Relaxed structures: Fm-3m NaI(110) on Pnnm OsSb2(110)

2 cells of NaI(110) on 2 of OsSb2(110), with [001] along [001]; the film is strained by +1.1% and −0.7% in the plane and +0.1% along its normal. The learned potential PET-MAD placed the film on the substrate, for up to three pairs of terminations. DFT then relaxed up to 6 Å on each side of the interface, with the rest of the substrate held and the rest of the film rigid, and the same atoms of each slab alone.

The interface (16 I, 16 Na, 20 Os and 40 Sb atoms), relaxed in r2SCAN+rVV10:
92
Lattice="6.4512 0 0 0 8.9629 0 0 0 53.76" pbc="T T F"
Sb 3.223 3.891 7.223
Sb 6.449 3.891 7.223
Sb 1.611 8.832 8.172
Sb 4.837 8.832 8.172
Os 1.609 2.426 8.858
Os 4.834 2.426 8.858
Os 3.223 6.877 8.954
Os 6.449 6.877 8.954
Sb 1.613 4.96 9.775
Sb 4.838 4.96 9.775
Sb 0 1.857 10.91
Sb 3.225 1.857 10.91
Sb 3.224 7.958 11.323
Sb 6.45 7.958 11.323
Sb 1.613 4.855 12.594
Sb 4.838 4.855 12.594
Os 0 2.887 13.382
Os 3.226 2.887 13.382
Os 1.613 7.368 13.382
Os 4.838 7.368 13.382
Sb 1.613 0.919 14.171
Sb 4.838 0.919 14.171
Sb 0 6.819 15.43
Sb 3.226 6.819 15.43
Sb 0 3.968 15.785
Sb 3.226 3.968 15.785
Sb 1.613 0.905 17.044
Sb 4.838 0.905 17.044
Os 1.613 3.418 17.832
Os 4.838 3.418 17.832
Os 0 7.9 17.832
Os 3.226 7.9 17.832
Sb 1.613 5.932 18.621
Sb 4.838 5.932 18.621
Sb 0 2.869 19.88
Sb 3.226 2.869 19.88
Sb 0 0.018 20.235
Sb 3.226 0.018 20.235
Sb 1.613 5.918 21.494
Sb 4.838 5.918 21.494
Os 0 3.95 22.282
Os 3.226 3.95 22.282
Os 1.613 8.431 22.282
Os 4.838 8.431 22.282
Sb 1.613 1.982 23.071
Sb 4.838 1.982 23.071
Sb 0.009 7.83 24.323
Sb 3.225 7.875 24.349
Sb 0.01 4.985 24.721
Sb 3.218 5.016 24.712
Sb 1.578 1.918 25.899
Sb 4.884 1.913 25.896
Os 0.012 8.875 26.642
Os 3.244 0.038 26.702
Os 1.606 4.465 26.786
Os 4.845 4.454 26.762
Sb 4.818 6.997 27.47
Sb 1.608 7.021 27.657
Sb 3.242 2.935 28.347
Sb 0.007 3.401 28.577
Na 2.744 0.529 30.658
Na 2.742 5.224 30.815
I 5.955 0.459 30.909
I 5.984 5.238 30.988
I 2.747 2.87 32.939
Na 5.975 2.781 33
I 2.776 7.372 33.049
Na 6.01 7.457 33.23
Na 2.772 0.684 35.304
Na 2.77 5.1 35.29
I 5.994 5.108 35.313
I 5.996 0.692 35.387
I 2.77 2.9 37.589
Na 5.996 2.9 37.589
I 2.77 7.382 37.589
Na 5.996 7.382 37.589
Na 2.77 0.66 39.847
I 5.996 0.66 39.847
Na 2.77 5.141 39.847
I 5.996 5.141 39.847
I 2.77 2.9 42.106
Na 5.996 2.9 42.106
I 2.77 7.382 42.106
Na 5.996 7.382 42.106
I 5.995 0.661 44.329
I 5.995 5.143 44.329
Na 2.774 0.66 44.456
Na 2.774 5.141 44.456
Na 5.995 2.904 46.396
Na 5.995 7.385 46.396
I 2.771 2.898 46.647
I 2.771 7.38 46.647

The strained slab of Fm-3m NaI(110) alone (16 I and 16 Na atoms), relaxed in r2SCAN+rVV10:
32
Lattice="6.4512 0 0 0 8.9629 0 0 0 30.24" pbc="T T F"
I 6.011 0.669 7.198
I 6.011 5.15 7.198
Na 2.782 0.676 7.468
Na 2.782 5.157 7.468
Na 6.011 2.91 9.382
Na 6.011 7.392 9.382
I 2.784 2.915 9.536
I 2.784 7.397 9.536
I 6.011 0.672 11.728
I 6.011 5.153 11.728
Na 2.785 0.673 11.778
Na 2.785 5.155 11.778
I 2.787 2.912 13.984
Na 6.013 2.912 13.984
I 2.787 7.394 13.984
Na 6.013 7.394 13.984
Na 2.787 0.671 16.243
I 6.013 0.671 16.243
Na 2.787 5.153 16.243
I 6.013 5.153 16.243
I 2.787 2.912 18.501
Na 6.013 2.912 18.501
I 2.787 7.394 18.501
Na 6.013 7.394 18.501
I 6.012 0.673 20.724
I 6.012 5.155 20.724
Na 2.791 0.672 20.851
Na 2.791 5.153 20.851
Na 6.012 2.915 22.791
Na 6.012 7.397 22.791
I 2.788 2.91 23.042
I 2.788 7.391 23.042
